Relaxed point defects in Al2VO4 (Imma)

Each is one defect in a periodic cell, named by the atoms that it adds and removes. Nearby atoms may have rearranged, and its site needn't be the most stable one. Unless it was free, the lattice is the bulk crystal's, which may come from another functional.

One V vacancy (Al32O64V15, net moment 1 μB), relaxed in r2SCAN+U:
111
Lattice="-11.1856 0 0 16.7784 -5.8566 -8.2097 -5.5928 -5.8586 8.2111" pbc="T T T"
O 5.541 -5.872 -6.3
O 11.145 -5.838 -6.303
V 4.33 -4.381 -6.128
O 8.465 -5.872 -6.011
O 2.862 -5.839 -6.008
Al 5.6 -7.28 -5.225
Al 11.167 -7.289 -5.211
O 1.484 -7.278 -4.167
O 7.071 -7.299 -4.154
Al 2.81 -8.772 -4.107
Al 8.413 -8.766 -4.103
O 4.117 -7.295 -4.148
O 9.708 -7.316 -4.144
Al 2.804 -5.841 -4.088
Al 8.297 -5.798 -4.144
O 1.483 -4.381 -4.069
O 4.135 -4.381 -4.08
O 9.708 -4.381 -4.12
Al 8.297 -2.963 -4.144
Al 2.804 -2.92 -4.089
O 7.062 -4.381 -4.027
Al -0.015 -4.381 -3.002
Al 5.627 -4.381 -2.984
O 2.812 -8.841 -2.225
O 8.403 -8.848 -2.205
O 2.81 -5.771 -2.212
O 8.404 -5.777 -2.224
O -2.781 -2.985 -2.224
O 2.81 -2.992 -2.212
V -1.386 -7.31 -2.05
V 1.404 -7.31 -2.054
V 4.207 -7.31 -2.05
V 7.009 -7.31 -2.047
O 0.009 -8.843 -1.876
O 5.604 -8.849 -1.888
O 0.011 -5.772 -1.896
O 5.601 -5.779 -1.875
O -5.584 -2.983 -1.875
O 0.011 -2.991 -1.895
Al 2.787 -10.239 -1.116
Al 8.429 -10.239 -1.098
Al -2.787 -4.381 -1.126
Al 2.801 -4.381 -1.102
O 1.352 -10.239 -0.073
Al 0.117 -11.657 0.044
Al 5.61 -11.7 -0.012
O -1.294 -10.239 0.02
O 4.278 -10.239 -0.02
O 6.93 -10.239 -0.032
Al 0.117 -8.822 0.044
Al 5.61 -8.778 -0.012
O -1.295 -7.304 0.044
O 4.296 -7.325 0.048
Al 0 -5.854 0.003
Al -5.583 -5.848 0.007
O -6.904 -4.381 -0.033
O -4.262 -4.381 -0.037
O -1.313 -4.381 -0.041
O 1.324 -4.382 -0.037
Al -5.583 -2.915 0.006
Al 0.001 -2.909 0.002
O -1.294 -1.458 0.043
O -6.889 -1.438 0.047
O -4.257 -7.342 0.066
O 1.342 -7.321 0.054
O -9.843 -1.442 0.053
O -4.256 -1.421 0.066
Al -2.754 -7.33 1.111
Al 2.813 -7.34 1.125
Al -8.372 -1.424 1.124
Al -2.754 -1.433 1.11
O 5.552 -8.782 1.908
O -0.052 -8.749 1.91
O -5.58 -5.933 1.895
O 0.012 -5.926 1.899
O -5.58 -2.83 1.894
O 0.012 -2.838 1.898
V 4.081 -10.239 2.027
V -4.182 -10.239 2.055
V -9.776 -4.382 2.055
V -6.979 -4.382 2.058
V -4.183 -4.382 2.055
V -1.386 -4.382 2.051
O -2.731 -8.781 2.202
O 2.872 -8.748 2.2
O -8.378 -5.926 2.212
O -2.785 -5.933 2.215
O -8.377 -2.838 2.211
O -2.785 -2.83 2.214
Al -5.611 -7.331 2.999
Al 0.007 -7.34 2.985
O -4.109 -7.342 4.044
O -9.707 -7.321 4.056
O -7.071 -7.305 4.066
O -1.476 -7.325 4.062
Al -8.366 -5.855 4.107
Al -2.782 -5.849 4.103
O -9.689 -4.382 4.147
O -4.103 -4.382 4.146
O -1.461 -4.382 4.142
O -7.052 -4.382 4.15
Al -11.166 -4.382 5.211
Al -5.578 -4.382 5.235
O -8.376 -5.772 6.005
O -2.781 -5.78 5.984
V -12.572 -7.311 6.16
V -9.769 -7.311 6.164
V -6.979 -7.311 6.16
V -4.188 -7.311 6.156
O -11.175 -5.772 6.321
O -5.584 -5.778 6.334
